Relaxed structures: Fm-3m LiCl(100) on I-42m Zr3GeO8(001)

2 cells of LiCl(100) on 1 of Zr3GeO8(001), with [010] along [100]; the film is strained by −1.5% and −1.5% in the plane and +1.2% along its normal. The learned potential PET-MAD placed the film on the substrate, for up to three pairs of terminations. DFT then relaxed up to 6 Å on each side of the interface, with the rest of the substrate held and the rest of the film rigid, and the same atoms of each slab alone.

The strained slab of Fm-3m LiCl(100) alone (16 Cl and 16 Li atoms), relaxed in r2SCAN+rVV10:
32
Lattice="5.0088 0 0 0 5.0088 0 0 0 32" pbc="T T F"
Cl 1.297 1.212 6.972
Cl 3.801 3.715 6.973
Li 3.806 1.216 7.167
Li 1.303 3.722 7.165
Li 1.301 1.214 9.521
Li 3.805 3.718 9.512
Cl 3.801 1.212 9.6
Cl 1.297 3.717 9.6
Cl 1.295 1.213 12.143
Li 3.8 1.213 12.143
Li 1.295 3.718 12.143
Cl 3.8 3.718 12.143
Li 1.295 1.213 14.715
Cl 3.8 1.213 14.715
Cl 1.295 3.718 14.715
Li 3.8 3.718 14.715
Cl 1.295 1.213 17.287
Li 3.8 1.213 17.287
Li 1.295 3.718 17.287
Cl 3.8 3.718 17.287
Li 1.295 1.213 19.859
Cl 3.8 1.213 19.859
Cl 1.295 3.718 19.859
Li 3.8 3.718 19.859
Cl 1.296 1.212 22.402
Cl 3.8 3.716 22.402
Li 3.808 1.218 22.469
Li 1.303 3.722 22.469
Li 1.298 1.216 24.848
Li 3.802 3.72 24.848
Cl 3.802 1.212 25.028
Cl 1.298 3.717 25.028

The interface (16 Cl, 4 Ge, 16 Li, 32 O and 12 Zr atoms), relaxed in r2SCAN+rVV10:
80
Lattice="5.0088 0 0 0 5.0088 0 0 0 53.76" pbc="T T F"
O 1.334 1.342 6.873
O 3.663 3.671 6.872
Ge 2.499 2.505 7.578
Zr 5.003 0.002 7.809
O 3.58 1.425 8.54
O 1.418 3.585 8.541
O 0.961 0.966 9.475
O 4.038 4.044 9.474
Zr 2.501 0.003 10.365
Zr 5.007 2.507 10.364
O 3.478 1.532 11.295
O 1.53 3.48 11.294
O 1.069 1.069 12.057
O 3.94 3.94 12.057
Ge 0 0 12.994
Zr 2.504 2.504 12.994
O 3.94 1.069 13.931
O 1.069 3.94 13.931
O 1.519 1.519 14.656
O 3.49 3.49 14.656
Zr 2.504 0 15.608
Zr 0 2.504 15.608
O 4.023 0.986 16.559
O 0.986 4.023 16.559
O 1.435 1.435 17.284
O 3.573 3.573 17.284
Zr 0 0 18.221
Ge 2.504 2.504 18.221
O 3.573 1.435 19.158
O 1.435 3.573 19.158
O 0.986 0.986 19.883
O 4.023 4.023 19.883
Zr 2.504 0 20.835
Zr 0 2.504 20.835
O 3.489 1.52 21.78
O 1.524 3.486 21.779
O 1.076 1.075 22.525
O 3.937 3.932 22.525
Ge 0.002 5.008 23.441
Zr 2.506 2.503 23.459
O 3.934 1.072 24.353
O 1.079 3.934 24.352
O 1.505 1.504 25.169
O 3.509 3.503 25.169
Zr 2.508 0 26.064
Zr 0.003 2.505 26.069
O 3.848 1.163 26.99
O 1.16 3.854 26.989
Cl 1.283 1.293 28.84
Cl 3.721 3.729 28.84
Li 3.787 1.223 28.9
Li 1.218 3.799 28.9
Li 1.258 1.273 31.431
Cl 3.761 1.255 31.439
Cl 1.244 3.773 31.438
Li 3.745 3.757 31.432
Cl 1.25 1.264 34
Li 3.755 1.264 34
Li 1.25 3.768 34
Cl 3.755 3.768 34
Li 1.25 1.264 36.572
Cl 3.755 1.264 36.572
Cl 1.25 3.768 36.572
Li 3.755 3.768 36.572
Cl 1.25 1.264 39.144
Li 3.755 1.264 39.144
Li 1.25 3.768 39.144
Cl 3.755 3.768 39.144
Li 1.25 1.264 41.716
Cl 3.755 1.264 41.716
Cl 1.25 3.768 41.716
Li 3.755 3.768 41.716
Cl 1.25 1.262 44.259
Li 3.763 1.268 44.325
Li 1.258 3.772 44.325
Cl 3.755 3.766 44.259
Li 1.253 1.266 46.704
Li 3.757 3.771 46.704
Cl 3.757 1.262 46.884
Cl 1.253 3.767 46.884
